Relaxed structures: Pm-3n Mo3Ga(100) on P41212 Ti5Si4(001)

2 cells of Mo3Ga(100) on 1 of Ti5Si4(001), with [01-1] along [100]; the film is strained by −4.3% and −4.3% in the plane and +2.5% along its normal. The learned potential PET-MAD placed the film on the substrate, for up to three pairs of terminations. DFT then relaxed up to 6 Å on each side of the interface, with the rest of the substrate held and the rest of the film rigid, and the same atoms of each slab alone.

The interface (10 Ga, 30 Mo, 16 Si and 20 Ti atoms), relaxed in r2SCAN+rVV10:
76
Lattice="6.6787 0 0 0 6.6787 0 0 0 38.4" pbc="T T F"
Ti 2.132 4.404 7.315
Si 6.331 4.856 7.774
Ti 4.28 6.627 7.891
Si 2.535 1.927 8.092
Ti 4.421 3.428 8.644
Ti 1.062 0.031 8.746
Si 5.739 1.372 9.362
Si 3 5.273 9.497
Ti 1.044 3.377 9.757
Ti 5.541 5.537 10.218
Ti 3.379 1.022 10.644
Si 5.352 3.057 10.995
Si 1.37 5.729 11.171
Ti 6.655 0.992 11.722
Ti 3.367 4.324 11.814
Si 1.964 2.391 12.317
Si 4.679 6.374 12.494
Ti 6.662 4.372 12.873
Ti 4.483 2.196 13.262
Ti 2.312 0.011 13.67
Si 0.32 2.007 14.039
Si 4.299 4.716 14.215
Ti 2.351 3.327 14.733
Ti 5.696 0.023 14.785
Si 0.945 5.31 15.389
Si 3.634 1.343 15.521
Ti 5.668 3.323 15.91
Ti 1.191 1.102 16.325
Ti 3.326 5.646 16.673
Si 1.388 3.654 17.035
Si 5.34 0.933 17.093
Ti 0.007 5.645 17.898
Ti 3.313 2.294 17.951
Ti 6.645 2.379 18.624
Si 4.561 4.422 18.625
Si 2.126 0.16 18.7
Mo 4.816 0.419 19.487
Mo 1.879 4.172 19.459
Mo 4.207 3.08 20.831
Mo 5.888 4.758 20.826
Mo 2.482 1.485 20.872
Mo 0.806 6.478 20.875
Ga 3.347 5.619 21.014
Ga 0 2.27 21.116
Mo 4.982 0.583 22.139
Mo 1.699 3.975 22.129
Ga 3.34 2.281 23.421
Mo 4.174 4.784 23.449
Ga 6.677 5.616 23.421
Mo 2.503 6.454 23.449
Mo 0.834 1.444 23.478
Mo 5.843 3.115 23.471
Mo 5.005 0.608 24.687
Mo 1.671 3.952 24.683
Mo 2.507 1.449 25.974
Ga 6.678 2.28 25.974
Mo 4.17 3.111 25.974
Mo 5.847 4.788 25.974
Ga 3.338 5.619 25.974
Mo 0.83 6.45 25.974
Mo 5.008 0.611 27.235
Mo 1.668 3.95 27.235
Ga 3.34 2.281 28.417
Ga 0.001 5.621 28.417
Mo 0.822 1.459 28.486
Mo 5.857 3.101 28.486
Mo 4.161 4.798 28.486
Mo 2.518 6.441 28.486
Mo 5.007 0.609 29.845
Mo 1.668 3.949 29.845
Mo 2.52 1.46 30.798
Mo 4.158 3.095 30.801
Mo 5.859 4.8 30.798
Mo 0.818 6.434 30.801
Ga 6.676 2.277 31.168
Ga 3.337 5.616 31.168

The strained slab of Pm-3n Mo3Ga(100) alone (10 Ga and 30 Mo atoms), relaxed in r2SCAN+rVV10:
40
Lattice="6.6787 0 0 0 6.6787 0 0 0 25.6" pbc="T T F"
Mo 5.001 0.604 7.097
Mo 1.658 3.947 7.097
Ga 6.665 2.275 8.074
Ga 3.326 5.614 8.074
Mo 4.155 3.103 8.237
Mo 0.816 6.443 8.238
Mo 2.494 1.442 8.277
Mo 5.834 4.782 8.278
Mo 4.995 0.603 9.471
Mo 1.655 3.942 9.471
Mo 0.815 1.443 10.725
Mo 5.835 3.102 10.725
Mo 4.154 4.782 10.725
Mo 2.495 6.441 10.725
Ga 3.327 2.274 10.755
Ga 6.666 5.614 10.755
Mo 4.993 0.602 12.024
Mo 1.654 3.941 12.024
Mo 2.493 1.44 13.279
Ga 6.663 2.271 13.278
Mo 4.155 3.103 13.278
Mo 5.832 4.779 13.279
Ga 3.324 5.61 13.278
Mo 0.815 6.442 13.278
Mo 4.993 0.602 14.54
Mo 1.654 3.942 14.54
Ga 3.325 2.273 15.722
Ga 6.665 5.612 15.722
Mo 0.807 1.451 15.791
Mo 5.842 3.093 15.791
Mo 4.147 4.79 15.791
Mo 2.503 6.432 15.791
Mo 4.992 0.601 17.15
Mo 1.653 3.94 17.15
Mo 2.505 1.452 18.103
Mo 4.143 3.087 18.106
Mo 5.845 4.791 18.103
Mo 0.803 6.426 18.106
Ga 6.662 2.268 18.473
Ga 3.322 5.607 18.473

The interface (10 Ga, 30 Mo, 16 Si and 20 Ti atoms), relaxed in r2SCAN+rVV10:
76
Lattice="6.6787 0 0 0 6.6787 0 0 0 38.4" pbc="T T F"
Si 1.491 5.889 7.296
Ti 6.576 0.994 7.605
Ti 3.288 4.314 7.68
Si 1.992 2.284 8.189
Si 4.603 6.37 8.277
Ti 6.668 4.422 8.813
Ti 4.501 2.222 9.084
Ti 2.328 0.037 9.641
Si 0.287 2.022 9.876
Si 4.299 4.702 10.02
Ti 2.348 3.311 10.6
Ti 5.675 0.031 10.66
Si 0.927 5.298 11.235
Si 3.656 1.354 11.394
Ti 5.639 3.318 11.76
Ti 1.143 1.149 12.161
Ti 3.322 5.646 12.544
Si 1.33 3.642 12.922
Si 5.304 0.951 13.092
Ti 0.027 5.684 13.645
Ti 3.303 2.338 13.719
Si 4.734 4.277 14.222
Si 2.003 0.298 14.444
Ti 0.022 2.329 14.785
Ti 2.2 4.486 15.191
Ti 4.404 6.633 15.514
Si 6.398 4.687 15.985
Si 2.352 1.984 16.111
Ti 4.35 3.337 16.594
Ti 1.077 6.625 16.907
Si 5.743 1.317 17.184
Si 3.128 5.377 17.4
Ti 1.081 3.4 17.91
Ti 5.593 5.519 18.309
Ti 3.363 1.093 18.523
Si 5.275 2.91 18.835
Mo 0.161 1.04 19.51
Mo 3.474 4.437 19.608
Mo 1.034 5.364 20.575
Ga 1.833 2.752 20.659
Ga 5.164 6.141 20.885
Mo 4.352 1.96 21.031
Mo 6.079 3.677 21.017
Mo 2.668 0.281 21.089
Mo 0.197 1.146 22.161
Mo 3.5 4.445 22.18
Mo 2.672 1.969 23.444
Mo 1.039 3.625 23.408
Mo 6.031 5.312 23.423
Mo 4.364 0.279 23.463
Ga 5.195 2.796 23.492
Ga 1.84 6.124 23.472
Mo 0.194 1.132 24.704
Mo 3.533 4.476 24.709
Mo 2.695 0.295 25.985
Mo 4.372 1.972 25.985
Ga 1.864 2.803 25.985
Mo 6.035 3.634 25.985
Mo 1.033 5.311 25.985
Ga 5.203 6.142 25.985
Mo 0.194 1.134 27.246
Mo 3.533 4.474 27.246
Ga 5.205 2.805 28.428
Ga 1.866 6.144 28.428
Mo 4.383 0.285 28.498
Mo 2.687 1.982 28.497
Mo 1.043 3.625 28.498
Mo 6.026 5.322 28.497
Mo 0.193 1.133 29.857
Mo 3.533 4.472 29.857
Mo 2.683 0.279 30.812
Mo 4.385 1.984 30.81
Mo 6.022 3.618 30.812
Mo 1.046 5.323 30.81
Ga 1.863 2.8 31.179
Ga 5.202 6.139 31.179

The interface (10 Ga, 30 Mo, 16 Si and 20 Ti atoms), relaxed in r2SCAN+rVV10:
76
Lattice="6.6787 0 0 0 6.6787 0 0 0 38.4" pbc="T T F"
Si 5.155 2.876 7.244
Ti 3.333 1.014 7.332
Si 1.514 5.889 7.624
Ti 6.627 1.047 8.086
Ti 3.359 4.354 8.151
Si 1.943 2.44 8.8
Si 4.739 6.331 8.87
Ti 6.653 4.37 9.143
Ti 4.477 2.185 9.66
Ti 2.342 0.051 10.1
Si 0.281 2.024 10.424
Si 4.305 4.701 10.561
Ti 5.69 0.028 11.209
Ti 2.358 3.323 11.158
Si 0.943 5.302 11.735
Si 3.647 1.339 11.928
Ti 5.646 3.322 12.293
Ti 1.143 1.143 12.682
Ti 3.322 5.646 13.072
Si 1.327 3.653 13.429
Si 5.317 0.971 13.629
Ti 3.301 2.345 14.23
Ti 0 5.673 14.17
Si 4.686 4.288 14.841
Si 1.985 0.29 14.968
Ti 0.07 2.377 15.291
Ti 2.148 4.46 15.694
Ti 4.408 0.037 16.027
Si 6.316 4.756 16.535
Si 2.434 1.96 16.61
Ti 4.352 3.386 17.374
Ti 1.021 6.668 17.407
Si 5.999 1.663 17.699
Si 2.865 5.201 17.915
Ti 1.072 3.428 18.367
Ti 4.43 0.136 18.774
Ga 6.123 5.093 19.931
Ga 2.727 1.808 19.95
Mo 0.239 0.944 20.065
Mo 5.266 2.602 20.055
Mo 3.601 4.282 20.137
Mo 1.919 5.953 20.132
Mo 1.085 3.449 21.205
Mo 4.424 0.107 21.253
Mo 3.583 2.6 22.549
Mo 0.237 5.944 22.547
Mo 1.926 0.952 22.553
Ga 6.097 1.782 22.57
Mo 5.269 4.289 22.551
Ga 2.75 5.113 22.605
Mo 4.426 0.109 23.811
Mo 1.082 3.442 23.792
Mo 0.246 0.945 25.09
Ga 2.754 1.776 25.089
Mo 5.262 2.606 25.088
Mo 3.586 4.285 25.09
Ga 6.093 5.116 25.089
Mo 1.922 5.946 25.088
Mo 4.424 0.107 26.332
Mo 1.085 3.446 26.332
Mo 1.925 0.947 27.608
Ga 6.095 1.777 27.574
Mo 3.583 2.606 27.606
Mo 5.264 4.287 27.608
Ga 2.756 5.116 27.574
Mo 0.244 5.945 27.606
Mo 4.426 0.107 28.882
Mo 1.087 3.446 28.882
Mo 0.242 0.953 30.061
Mo 5.271 2.602 30.053
Mo 3.581 4.292 30.061
Mo 1.932 5.941 30.053
Ga 2.757 1.777 30.23
Ga 6.096 5.116 30.23
Mo 4.423 0.1 31.241
Mo 1.083 3.439 31.241

The strained slab of Pm-3n Mo3Ga(100) alone (10 Ga and 30 Mo atoms), relaxed in r2SCAN+rVV10:
40
Lattice="6.6787 0 0 0 6.6787 0 0 0 25.6" pbc="T T F"
Ga 2.764 1.794 7.106
Ga 6.103 5.133 7.106
Mo 0.254 0.97 7.424
Mo 5.274 2.618 7.425
Mo 3.594 4.309 7.424
Mo 1.935 5.958 7.425
Mo 4.434 0.124 8.386
Mo 1.095 3.464 8.387
Mo 1.943 0.973 9.784
Ga 6.104 1.794 9.84
Mo 3.585 2.616 9.784
Mo 5.282 4.312 9.784
Ga 2.764 5.134 9.84
Mo 0.246 5.955 9.784
Mo 4.434 0.125 11.032
Mo 1.094 3.464 11.032
Mo 0.256 0.964 12.325
Ga 2.764 1.795 12.324
Mo 5.272 2.625 12.323
Mo 3.596 4.303 12.325
Ga 6.103 5.134 12.324
Mo 1.932 5.964 12.323
Mo 4.434 0.125 13.567
Mo 1.095 3.464 13.567
Mo 1.935 0.966 14.843
Ga 6.105 1.795 14.809
Mo 3.593 2.624 14.841
Mo 5.274 4.305 14.843
Ga 2.766 5.135 14.809
Mo 0.254 5.963 14.841
Mo 4.436 0.125 16.117
Mo 1.097 3.465 16.117
Mo 0.252 0.972 17.297
Mo 5.281 2.62 17.289
Mo 3.591 4.311 17.297
Mo 1.942 5.96 17.289
Ga 2.767 1.795 17.465
Ga 6.106 5.135 17.465
Mo 4.433 0.118 18.476
Mo 1.093 3.457 18.476
